Relaxed structures: P63/mmc Al5C3N(0001) on P42/mnm TiO2(110)

4 cells of Al5C3N(0001) on 2 of TiO2(110), with [1-100] along [001]; the film is strained by +2.8% and −2.4% in the plane and +0.0% along its normal. The learned potential PET-MAD placed the film on the substrate, for up to three pairs of terminations. DFT then relaxed up to 6 Å on each side of the interface, with the rest of the substrate held and the rest of the film rigid, and the same atoms of each slab alone.

The interface (40 Al, 24 C, 8 N, 48 O and 24 Ti atoms), relaxed in r2SCAN+rVV10:
144
Lattice="5.9148 0 0 0 6.4877 0 0 0 53.76" pbc="T T F"
O 0.01 6.484 7.049
O 2.968 6.484 7.049
Ti 1.497 0.003 8.11
Ti 4.454 0.003 8.11
O 1.484 2.026 8.177
O 4.441 2.026 8.177
O 1.485 4.46 8.182
O 4.442 4.46 8.182
Ti 0.004 3.245 8.504
Ti 2.961 3.245 8.504
O 0 0.003 9.587
O 2.958 0.003 9.587
O 0 3.242 10.301
O 2.957 3.242 10.301
Ti 0.012 6.487 11.439
Ti 2.969 6.487 11.439
O 1.478 1.298 11.548
O 4.436 1.298 11.548
O 1.478 5.187 11.548
O 4.435 5.187 11.548
Ti 1.478 3.243 11.659
Ti 4.436 3.243 11.659
O 0 3.244 12.835
O 2.957 3.244 12.835
O 0 0 13.539
O 2.957 0 13.539
Ti 1.479 0 14.809
Ti 4.436 0 14.809
O 1.479 1.974 14.809
O 4.436 1.974 14.809
Ti 0 3.244 14.809
Ti 2.957 3.244 14.809
O 1.479 4.514 14.809
O 4.436 4.514 14.809
O 0 0 16.079
O 2.957 0 16.079
O 0 3.244 16.783
O 2.957 3.244 16.783
Ti 0 0 18.053
Ti 2.957 0 18.053
O 1.479 1.27 18.053
O 4.436 1.27 18.053
Ti 1.479 3.244 18.053
Ti 4.436 3.244 18.053
O 1.479 5.218 18.053
O 4.436 5.218 18.053
O 0 3.244 19.323
O 2.957 3.244 19.323
O 0 0 20.027
O 2.957 0 20.027
Ti 1.482 6.481 21.223
Ti 4.439 6.483 21.223
O 1.478 1.959 21.315
O 4.434 1.959 21.314
Ti 0.009 3.235 21.321
Ti 2.966 3.243 21.32
O 1.475 4.527 21.314
O 4.433 4.527 21.315
O 2.957 0.024 22.587
O 5.914 6.462 22.587
O 5.909 3.226 23.305
O 2.951 3.26 23.305
Ti 2.961 0.058 24.384
Ti 0.004 6.427 24.384
Ti 1.504 3.249 24.622
Ti 4.462 3.236 24.629
O 1.429 1.223 24.71
O 4.488 1.239 24.666
O 1.53 5.247 24.667
O 4.387 5.263 24.711
O 2.946 3.071 25.84
O 5.904 3.414 25.84
Al 3.01 2.529 27.668
Al 0.053 3.952 27.668
Al 0.077 0.823 27.974
Al 3.034 5.657 27.974
C 4.042 0.85 28.122
C 1.084 5.63 28.123
C 1.148 2.412 28.263
C 4.106 4.069 28.263
Al 3.993 0.848 30.095
Al 1.035 5.632 30.096
Al 1.1 2.443 30.162
Al 4.057 4.037 30.162
C 0.114 0.797 31.11
C 3.071 5.683 31.11
C 3.093 2.43 31.161
C 0.136 4.05 31.162
Al 2.135 0.792 32.12
Al 5.078 2.415 32.126
Al 2.12 4.065 32.126
Al 5.091 5.688 32.12
C 2.108 0.807 34.041
C 5.065 2.429 34.041
C 2.108 4.05 34.041
C 5.065 5.672 34.041
Al 0.176 0.807 34.331
Al 3.134 2.429 34.331
Al 0.176 4.05 34.331
Al 3.134 5.672 34.331
N 0.177 0.807 36.319
Al 2.111 0.807 36.32
N 3.135 2.429 36.319
Al 5.069 2.429 36.32
N 0.177 4.051 36.319
Al 2.111 4.051 36.32
N 3.135 5.673 36.319
Al 5.069 5.673 36.32
Al 0.177 0.806 38.307
Al 3.135 2.428 38.307
Al 0.177 4.05 38.307
Al 3.135 5.672 38.307
C 2.109 0.806 38.599
C 5.066 2.428 38.599
C 2.109 4.05 38.599
C 5.066 5.672 38.599
Al 2.136 0.807 40.517
Al 5.093 2.429 40.517
Al 2.136 4.051 40.517
Al 5.093 5.673 40.517
C 0.137 0.807 41.511
C 3.095 2.429 41.511
C 0.137 4.051 41.511
C 3.095 5.673 41.511
Al 4.046 0.807 42.501
Al 1.089 2.429 42.501
Al 4.046 4.051 42.501
Al 1.089 5.673 42.501
C 4.064 0.803 44.41
C 1.107 2.425 44.41
C 4.064 4.047 44.41
C 1.107 5.669 44.41
Al 0.08 0.803 44.729
Al 3.037 2.425 44.729
Al 0.08 4.047 44.729
Al 3.037 5.669 44.729
Al 4.052 0.802 46.615
Al 1.094 2.424 46.615
Al 4.052 4.046 46.615
Al 1.094 5.668 46.615
N 0.078 0.802 46.755
N 3.036 2.424 46.755
N 0.078 4.046 46.755
N 3.036 5.668 46.755

The strained slab of P63/mmc Al5C3N(0001) alone (40 Al, 24 C and 8 N atoms), relaxed in r2SCAN+rVV10:
72
Lattice="5.9148 0 0 0 6.4877 0 0 0 32" pbc="T T F"
Al 0.066 0.804 6.613
Al 3.023 2.426 6.614
Al 0.065 4.048 6.613
Al 3.023 5.67 6.614
C 4.045 0.804 6.838
C 1.087 2.427 6.838
C 4.044 4.048 6.838
C 1.087 5.67 6.838
Al 4.018 0.805 8.774
Al 1.06 2.427 8.774
Al 4.018 4.049 8.774
Al 1.06 5.671 8.774
C 0.11 0.805 9.775
C 3.067 2.427 9.776
C 0.109 4.049 9.776
C 3.067 5.671 9.776
Al 2.118 0.805 10.77
Al 5.075 2.427 10.77
Al 2.118 4.049 10.77
Al 5.075 5.671 10.77
C 2.097 0.807 12.686
C 5.054 2.429 12.686
C 2.097 4.051 12.686
C 5.054 5.673 12.686
Al 0.165 0.807 12.976
Al 3.123 2.429 12.976
Al 0.165 4.051 12.976
Al 3.123 5.673 12.976
N 0.166 0.807 14.964
Al 2.101 0.808 14.964
N 3.124 2.429 14.964
Al 5.058 2.429 14.964
N 0.166 4.051 14.964
Al 2.101 4.051 14.964
N 3.124 5.673 14.964
Al 5.058 5.673 14.964
Al 0.167 0.807 16.952
Al 3.124 2.429 16.952
Al 0.167 4.051 16.952
Al 3.124 5.673 16.952
C 2.098 0.806 17.243
C 5.055 2.428 17.243
C 2.098 4.05 17.243
C 5.055 5.672 17.243
Al 2.125 0.807 19.161
Al 5.083 2.429 19.161
Al 2.125 4.051 19.161
Al 5.083 5.673 19.161
C 0.126 0.807 20.155
C 3.084 2.429 20.155
C 0.126 4.051 20.155
C 3.084 5.673 20.155
Al 4.036 0.808 21.145
Al 1.078 2.429 21.145
Al 4.036 4.051 21.145
Al 1.078 5.673 21.145
C 4.054 0.803 23.055
C 1.096 2.425 23.055
C 4.054 4.047 23.055
C 1.096 5.669 23.055
Al 0.069 0.804 23.373
Al 3.026 2.426 23.373
Al 0.069 4.048 23.373
Al 3.026 5.67 23.373
Al 4.041 0.803 25.26
Al 1.083 2.425 25.26
Al 4.041 4.046 25.26
Al 1.083 5.668 25.26
N 0.068 0.802 25.4
N 3.025 2.424 25.4
N 0.068 4.046 25.4
N 3.025 5.668 25.4

The interface (40 Al, 24 C, 8 N, 48 O and 24 Ti atoms), relaxed in r2SCAN+rVV10:
144
Lattice="5.9148 0 0 0 6.4877 0 0 0 53.76" pbc="T T F"
O 0.01 6.484 6.983
O 2.968 6.484 6.983
Ti 1.497 0.003 8.045
Ti 4.454 0.003 8.045
O 1.484 2.026 8.111
O 4.441 2.026 8.111
O 1.485 4.46 8.117
O 4.442 4.46 8.117
Ti 0.004 3.245 8.439
Ti 2.961 3.245 8.439
O 0 0.003 9.522
O 2.958 0.003 9.522
O 0 3.242 10.236
O 2.957 3.242 10.236
Ti 0.012 6.487 11.374
Ti 2.969 6.487 11.374
O 1.478 1.298 11.483
O 4.436 1.298 11.483
O 1.478 5.187 11.482
O 4.435 5.187 11.482
Ti 1.478 3.243 11.594
Ti 4.436 3.243 11.594
O 0 3.244 12.77
O 2.957 3.244 12.77
O 0 0 13.474
O 2.957 0 13.474
Ti 1.479 0 14.744
Ti 4.436 0 14.744
O 1.479 1.974 14.744
O 4.436 1.974 14.744
Ti 0 3.244 14.744
Ti 2.957 3.244 14.744
O 1.479 4.514 14.744
O 4.436 4.514 14.744
O 0 0 16.014
O 2.957 0 16.014
O 0 3.244 16.718
O 2.957 3.244 16.718
Ti 0 0 17.988
Ti 2.957 0 17.988
O 1.479 1.27 17.988
O 4.436 1.27 17.988
Ti 1.479 3.244 17.988
Ti 4.436 3.244 17.988
O 1.479 5.218 17.988
O 4.436 5.218 17.988
O 0 3.244 19.258
O 2.957 3.244 19.258
O 0 0 19.962
O 2.957 0 19.962
Ti 1.479 0.01 21.159
Ti 4.437 0.011 21.159
O 1.479 1.962 21.249
O 4.433 1.962 21.248
Ti 5.913 3.245 21.25
Ti 2.956 3.259 21.248
O 1.475 4.527 21.248
O 4.436 4.527 21.25
O 2.958 0.024 22.521
O 0 6.464 22.521
O 5.911 3.222 23.241
O 2.952 3.269 23.241
Ti 2.963 0.052 24.319
Ti 0.006 6.436 24.319
Ti 1.507 3.248 24.547
O 1.429 1.225 24.636
O 4.49 1.243 24.596
Ti 4.464 3.241 24.557
O 1.532 5.247 24.596
O 4.386 5.265 24.636
O 2.945 3.042 25.769
O 5.902 3.448 25.77
Al 3.041 2.509 27.576
Al 0.084 3.985 27.576
N 4.045 0.854 27.895
N 1.087 5.64 27.897
N 1.139 2.415 27.987
N 4.096 4.08 27.987
Al 0.099 0.812 28.116
Al 3.056 5.683 28.116
Al 4.026 0.896 29.928
Al 1.163 2.487 29.922
Al 4.121 4.007 29.922
Al 1.069 5.598 29.929
C 0.065 0.809 30.277
C 3.023 5.685 30.277
C 3.026 2.465 30.44
C 0.069 4.03 30.44
Al 0.103 0.818 32.231
Al 3.061 5.677 32.231
Al 3.053 2.445 32.323
Al 0.095 4.05 32.323
C 3.998 0.815 33.281
C 1.041 2.437 33.281
C 3.998 4.059 33.281
C 1.041 5.68 33.281
Al 2.001 0.815 34.274
Al 4.958 2.437 34.274
Al 2.001 4.059 34.274
Al 4.958 5.681 34.274
C 2.027 0.816 36.192
C 4.984 2.437 36.192
C 2.027 4.059 36.192
C 4.984 5.681 36.192
Al 3.959 0.816 36.482
Al 1.001 2.438 36.482
Al 3.959 4.06 36.482
Al 1.001 5.682 36.482
Al 2.022 0.815 38.471
N 3.957 0.815 38.472
N 1 2.437 38.472
Al 4.98 2.437 38.471
Al 2.022 4.059 38.471
N 3.957 4.059 38.472
N 1 5.681 38.472
Al 4.98 5.681 38.471
Al 3.957 0.815 40.461
Al 0.999 2.437 40.461
Al 3.957 4.059 40.461
Al 0.999 5.681 40.461
C 2.025 0.815 40.75
C 4.983 2.437 40.75
C 2.025 4.059 40.75
C 4.983 5.681 40.75
Al 2.006 0.811 42.664
Al 4.963 2.432 42.664
Al 2.006 4.054 42.664
Al 4.963 5.676 42.664
C 4.01 0.811 43.649
C 1.052 2.433 43.649
C 4.01 4.055 43.649
C 1.052 5.677 43.649
Al 0.101 0.811 44.652
Al 3.058 2.433 44.652
Al 0.101 4.055 44.652
Al 3.058 5.677 44.652
C 0.075 0.812 46.593
C 3.033 2.434 46.593
C 0.075 4.056 46.593
C 3.033 5.678 46.593
Al 4.057 0.812 46.829
Al 1.1 2.434 46.829
Al 4.057 4.056 46.829
Al 1.1 5.678 46.829

The strained slab of P63/mmc Al5C3N(0001) alone (40 Al, 24 C and 8 N atoms), relaxed in r2SCAN+rVV10:
72
Lattice="5.9148 0 0 0 6.4877 0 0 0 32" pbc="T T F"
N 4.065 0.819 6.606
N 1.107 2.441 6.606
N 4.064 4.062 6.606
N 1.107 5.684 6.606
Al 0.09 0.819 6.743
Al 3.047 2.441 6.743
Al 0.09 4.063 6.743
Al 3.047 5.685 6.743
Al 4.063 0.819 8.626
Al 1.106 2.441 8.626
Al 4.063 4.063 8.626
Al 1.106 5.685 8.626
C 0.079 0.819 8.938
C 3.036 2.441 8.938
C 0.079 4.063 8.938
C 3.036 5.685 8.938
Al 0.101 0.82 10.85
Al 3.058 2.442 10.85
Al 0.101 4.064 10.85
Al 3.058 5.686 10.85
C 4.004 0.82 11.847
C 1.046 2.442 11.847
C 4.004 4.064 11.847
C 1.046 5.686 11.847
Al 2.006 0.82 12.841
Al 4.963 2.442 12.841
Al 2.006 4.064 12.841
Al 4.963 5.686 12.841
C 2.032 0.821 14.758
C 4.99 2.443 14.758
C 2.032 4.065 14.758
C 4.99 5.687 14.758
Al 3.964 0.821 15.049
Al 1.007 2.443 15.049
Al 3.964 4.065 15.049
Al 1.007 5.687 15.049
Al 2.028 0.82 17.037
N 3.962 0.821 17.038
N 1.005 2.443 17.038
Al 4.985 2.442 17.037
Al 2.028 4.064 17.037
N 3.962 4.065 17.038
N 1.005 5.687 17.038
Al 4.985 5.686 17.037
Al 3.962 0.821 19.027
Al 1.005 2.443 19.027
Al 3.962 4.064 19.027
Al 1.005 5.686 19.027
C 2.031 0.821 19.317
C 4.988 2.442 19.317
C 2.031 4.064 19.317
C 4.988 5.686 19.317
Al 2.011 0.816 21.231
Al 4.969 2.438 21.231
Al 2.011 4.06 21.231
Al 4.969 5.682 21.231
C 4.015 0.817 22.216
C 1.057 2.439 22.216
C 4.015 4.061 22.216
C 1.057 5.682 22.216
Al 0.106 0.817 23.219
Al 3.063 2.439 23.219
Al 0.106 4.061 23.219
Al 3.063 5.683 23.219
C 0.081 0.818 25.16
C 3.038 2.44 25.16
C 0.081 4.062 25.16
C 3.038 5.684 25.16
Al 4.062 0.818 25.396
Al 1.105 2.44 25.396
Al 4.062 4.062 25.396
Al 1.105 5.684 25.396
